Relaxed structures: R-3m CuRhO2(01-12) on I-4 ZnIn2Te4(100)

4 cells of CuRhO2(01-12) on 1 of ZnIn2Te4(100), with [2-1-10] along [010]; the film is strained by +3.9% and +0.1% in the plane and −2.5% along its normal. The learned potential PET-MAD placed the film on the substrate, for up to three pairs of terminations. DFT then relaxed up to 6 Å on each side of the interface, with the rest of the substrate held and the rest of the film rigid, and the same atoms of each slab alone.

The interface (36 Cu, 16 In, 72 O, 36 Rh, 32 Te and 8 Zn atoms), relaxed in r2SCAN+rVV10:
200
Lattice="6.1529 0 0 0 12.3832 0 0 0 60.48" pbc="T T F"
Te 4.676 10.902 6.787
Te 1.627 7.568 6.853
In 0.036 9.179 8.357
Zn 2.68 6.663 8.946
In 3.502 11.873 9.001
Te 1.449 4.566 9.935
Te 4.843 1.67 10.065
Te 4.487 7.923 10.296
Te 1.483 10.669 10.392
Zn 0.001 0.03 11.729
In 3.058 3.113 11.724
In 6.142 6.186 11.728
Te 4.524 10.746 13.03
Te 1.766 7.829 13.167
Te 1.31 1.637 13.349
Te 4.705 4.555 13.486
In 3.076 0 14.796
Zn 3.076 6.192 14.796
In 0 9.287 14.796
Te 1.447 4.555 16.107
Te 4.843 1.637 16.244
Te 4.387 7.829 16.425
Te 1.629 10.746 16.562
Zn 0 0 17.873
In 3.076 3.096 17.873
In 0 6.192 17.873
Te 4.524 10.746 19.183
Te 1.766 7.829 19.32
Te 1.31 1.637 19.502
Te 4.705 4.555 19.639
In 3.076 0 20.949
Zn 3.076 6.192 20.949
In 0 9.287 20.949
Te 1.447 4.555 22.26
Te 4.843 1.637 22.397
Te 4.387 7.829 22.578
Te 1.629 10.746 22.715
Zn 0 0 24.026
In 3.076 3.096 24.026
In 0 6.192 24.026
Te 4.524 10.746 25.336
Te 1.766 7.829 25.473
Te 1.31 1.637 25.655
Te 4.705 4.555 25.792
In 6.018 9.107 27.051
In 3.027 12.308 27.066
Zn 3.104 6.218 27.231
Te 4.674 1.806 28.358
Te 1.266 4.873 28.633
Te 1.571 10.538 28.742
Te 4.489 7.781 28.932
Zn 0.161 0.204 29.4
In 2.883 3.193 30.182
In 0.617 6.714 30.827
Te 1.908 0.79 31.204
Te 4.212 5.272 31.586
O 2.519 8.726 33.094
O 5.542 8.731 33.094
O 5.619 2.523 33.194
O 2.577 2.592 33.402
Rh 0.953 7.486 33.375
Rh 1.048 1.289 33.536
Rh 4.027 7.465 33.497
Rh 4.089 1.3 33.577
Cu 5.575 4.301 33.653
Cu 2.575 4.369 33.734
Cu 2.525 10.449 33.715
Cu 5.596 10.456 33.693
O 2.466 6.196 34.009
O 5.614 6.168 34.012
O 2.551 12.309 34.042
O 5.636 12.311 33.972
O 4.094 1.641 35.535
O 0.972 7.865 35.506
O 4.046 7.871 35.488
O 0.957 1.662 35.597
Cu 4.04 9.681 35.922
Rh 5.61 0.349 35.99
Rh 2.524 0.368 36.007
Cu 0.931 3.477 36.013
Cu 4.099 3.476 35.968
Rh 2.498 6.587 35.978
Rh 5.595 6.584 35.98
Cu 0.994 9.666 35.955
O 0.967 5.29 36.467
O 4.054 5.278 36.462
O 0.997 11.46 36.476
O 4.054 11.454 36.471
O 2.518 0.779 37.992
O 5.594 0.779 37.992
O 2.518 6.971 37.992
O 5.594 6.971 37.992
Cu 2.517 2.584 38.474
Cu 5.594 2.584 38.474
Rh 0.979 5.678 38.477
Rh 4.056 5.678 38.477
Cu 2.517 8.776 38.474
Cu 5.594 8.776 38.474
Rh 0.979 11.87 38.477
Rh 4.056 11.87 38.477
O 2.516 4.387 38.961
O 5.593 4.387 38.961
O 2.516 10.579 38.961
O 5.593 10.579 38.961
O 0.979 6.149 40.468
O 4.056 6.149 40.468
O 0.979 12.34 40.468
O 4.056 12.34 40.468
Cu 0.979 1.762 40.95
Cu 4.056 1.762 40.95
Rh 2.518 4.856 40.954
Rh 5.594 4.856 40.954
Cu 0.979 7.954 40.95
Cu 4.056 7.954 40.95
Rh 2.518 11.048 40.954
Rh 5.594 11.048 40.954
O 0.978 3.565 41.437
O 4.054 3.565 41.437
O 0.978 9.757 41.437
O 4.054 9.757 41.437
O 2.518 5.327 42.945
O 5.594 5.327 42.945
O 2.518 11.518 42.945
O 5.594 11.518 42.945
Cu 2.517 0.94 43.427
Cu 5.594 0.94 43.427
Rh 0.979 4.034 43.43
Rh 4.056 4.034 43.43
Cu 2.517 7.132 43.427
Cu 5.594 7.132 43.427
Rh 0.979 10.226 43.43
Rh 4.056 10.226 43.43
O 2.516 2.743 43.914
O 5.593 2.743 43.914
O 2.516 8.935 43.914
O 5.593 8.935 43.914
O 0.979 4.505 45.421
O 4.056 4.505 45.421
O 0.979 10.696 45.421
O 4.056 10.696 45.421
Cu 0.979 0.118 45.903
Cu 4.056 0.118 45.903
Rh 2.518 3.212 45.907
Rh 5.594 3.212 45.907
Cu 0.979 6.31 45.903
Cu 4.056 6.31 45.903
Rh 2.518 9.404 45.907
Rh 5.594 9.404 45.907
O 0.978 1.921 46.39
O 4.054 1.921 46.39
O 0.978 8.113 46.39
O 4.054 8.113 46.39
O 2.518 3.683 47.897
O 5.594 3.683 47.897
O 2.518 9.874 47.897
O 5.594 9.874 47.897
Rh 0.979 2.39 48.383
Rh 4.056 2.39 48.383
Cu 2.517 5.488 48.38
Cu 5.594 5.488 48.38
Rh 0.979 8.582 48.383
Rh 4.056 8.582 48.383
Cu 2.517 11.679 48.38
Cu 5.594 11.679 48.38
O 2.516 1.099 48.867
O 5.593 1.099 48.867
O 2.516 7.291 48.867
O 5.593 7.291 48.867
O 0.979 2.773 50.401
O 4.056 2.773 50.401
O 0.979 8.964 50.401
O 4.056 8.964 50.401
Rh 2.516 1.485 50.878
Rh 5.593 1.485 50.878
Cu 0.98 4.558 50.944
Cu 4.057 4.558 50.944
Rh 2.516 7.677 50.878
Rh 5.593 7.677 50.878
Cu 0.98 10.749 50.944
Cu 4.057 10.749 50.944
O 0.977 0.202 51.35
O 4.054 0.202 51.35
O 0.977 6.393 51.35
O 4.054 6.393 51.35
O 2.512 1.864 52.896
O 5.589 1.864 52.896
O 2.512 8.056 52.896
O 5.589 8.056 52.896
Cu 2.513 3.707 53.147
Cu 5.589 3.707 53.147
Cu 2.513 9.899 53.147
Cu 5.589 9.899 53.147
Rh 0.973 0.484 53.317
Rh 4.05 0.484 53.317
Rh 0.973 6.675 53.317
Rh 4.05 6.675 53.317
O 2.512 5.443 53.692
O 5.588 5.443 53.692
O 2.512 11.634 53.692
O 5.588 11.634 53.692

The strained slab of R-3m CuRhO2(01-12) alone (36 Cu, 72 O and 36 Rh atoms), relaxed in r2SCAN+rVV10:
144
Lattice="6.1529 0 0 0 12.3832 0 0 0 33.6" pbc="T T F"
O 2.518 2.582 6.554
O 5.595 2.582 6.554
O 2.518 8.773 6.554
O 5.595 8.773 6.554
Rh 0.98 1.352 6.924
Rh 4.057 1.352 6.924
Rh 0.98 7.544 6.924
Rh 4.057 7.544 6.924
Cu 2.518 4.317 7.105
Cu 5.595 4.317 7.105
Cu 2.518 10.509 7.105
Cu 5.595 10.509 7.105
O 2.518 6.164 7.346
O 5.595 6.164 7.346
O 2.518 12.355 7.346
O 5.595 12.355 7.346
O 0.981 1.629 8.889
O 4.058 1.629 8.889
O 0.981 7.821 8.889
O 4.058 7.821 8.889
Cu 0.981 3.471 9.276
Cu 4.058 3.471 9.276
Cu 0.981 9.663 9.276
Cu 4.058 9.663 9.276
Rh 2.519 0.346 9.351
Rh 5.596 0.346 9.351
Rh 2.519 6.538 9.351
Rh 5.596 6.538 9.351
O 0.981 5.254 9.834
O 4.058 5.254 9.834
O 0.981 11.446 9.834
O 4.058 11.446 9.834
O 2.521 0.738 11.361
O 5.597 0.738 11.361
O 2.521 6.929 11.361
O 5.597 6.929 11.361
Cu 2.52 2.543 11.844
Cu 5.597 2.543 11.844
Rh 0.982 5.637 11.847
Rh 4.059 5.637 11.847
Cu 2.52 8.734 11.844
Cu 5.597 8.734 11.844
Rh 0.982 11.828 11.847
Rh 4.059 11.828 11.847
O 2.519 4.346 12.33
O 5.596 4.346 12.33
O 2.519 10.537 12.33
O 5.596 10.537 12.33
O 0.982 6.107 13.838
O 4.059 6.107 13.838
O 0.982 12.299 13.838
O 4.059 12.299 13.838
Cu 0.982 1.721 14.32
Cu 4.059 1.721 14.32
Rh 2.521 4.815 14.323
Rh 5.597 4.815 14.323
Cu 0.982 7.912 14.32
Cu 4.059 7.912 14.32
Rh 2.521 11.006 14.323
Rh 5.597 11.006 14.323
O 0.981 3.524 14.807
O 4.057 3.524 14.807
O 0.981 9.715 14.807
O 4.057 9.715 14.807
O 2.521 5.285 16.314
O 5.597 5.285 16.314
O 2.521 11.477 16.314
O 5.597 11.477 16.314
Cu 2.52 0.899 16.797
Cu 5.597 0.899 16.797
Rh 0.982 3.993 16.8
Rh 4.059 3.993 16.8
Cu 2.52 7.09 16.797
Cu 5.597 7.09 16.797
Rh 0.982 10.184 16.8
Rh 4.059 10.184 16.8
O 2.519 2.702 17.283
O 5.596 2.702 17.283
O 2.519 8.893 17.283
O 5.596 8.893 17.283
O 0.982 4.463 18.791
O 4.059 4.463 18.791
O 0.982 10.655 18.791
O 4.059 10.655 18.791
Cu 0.982 0.077 19.273
Cu 4.059 0.077 19.273
Rh 2.521 3.171 19.276
Rh 5.597 3.171 19.276
Cu 0.982 6.268 19.273
Cu 4.059 6.268 19.273
Rh 2.521 9.362 19.276
Rh 5.597 9.362 19.276
O 0.981 1.88 19.76
O 4.057 1.88 19.76
O 0.981 8.071 19.76
O 4.057 8.071 19.76
O 2.521 3.641 21.267
O 5.597 3.641 21.267
O 2.521 9.833 21.267
O 5.597 9.833 21.267
Cu 2.52 5.446 21.749
Cu 5.597 5.446 21.749
Cu 2.52 11.638 21.749
Cu 5.597 11.638 21.749
Rh 0.982 2.349 21.753
Rh 4.059 2.349 21.753
Rh 0.982 8.54 21.753
Rh 4.059 8.54 21.753
O 2.519 1.058 22.236
O 5.596 1.058 22.236
O 2.519 7.249 22.236
O 5.596 7.249 22.236
O 0.982 2.731 23.77
O 4.059 2.731 23.77
O 0.982 8.923 23.77
O 4.059 8.923 23.77
Rh 2.519 1.444 24.248
Rh 5.596 1.444 24.248
Rh 2.519 7.635 24.248
Rh 5.596 7.635 24.248
Cu 0.983 4.516 24.314
Cu 4.06 4.516 24.314
Cu 0.983 10.708 24.314
Cu 4.06 10.708 24.314
O 0.98 0.16 24.72
O 4.057 0.16 24.72
O 0.98 6.352 24.72
O 4.057 6.352 24.72
O 2.515 1.823 26.265
O 5.592 1.823 26.265
O 2.515 8.014 26.265
O 5.592 8.014 26.265
Cu 2.516 3.666 26.517
Cu 5.592 3.666 26.517
Cu 2.516 9.857 26.517
Cu 5.592 9.857 26.517
Rh 0.976 0.442 26.686
Rh 4.053 0.442 26.686
Rh 0.976 6.634 26.686
Rh 4.053 6.634 26.686
O 2.515 5.401 27.062
O 5.591 5.401 27.062
O 2.515 11.593 27.062
O 5.591 11.593 27.062
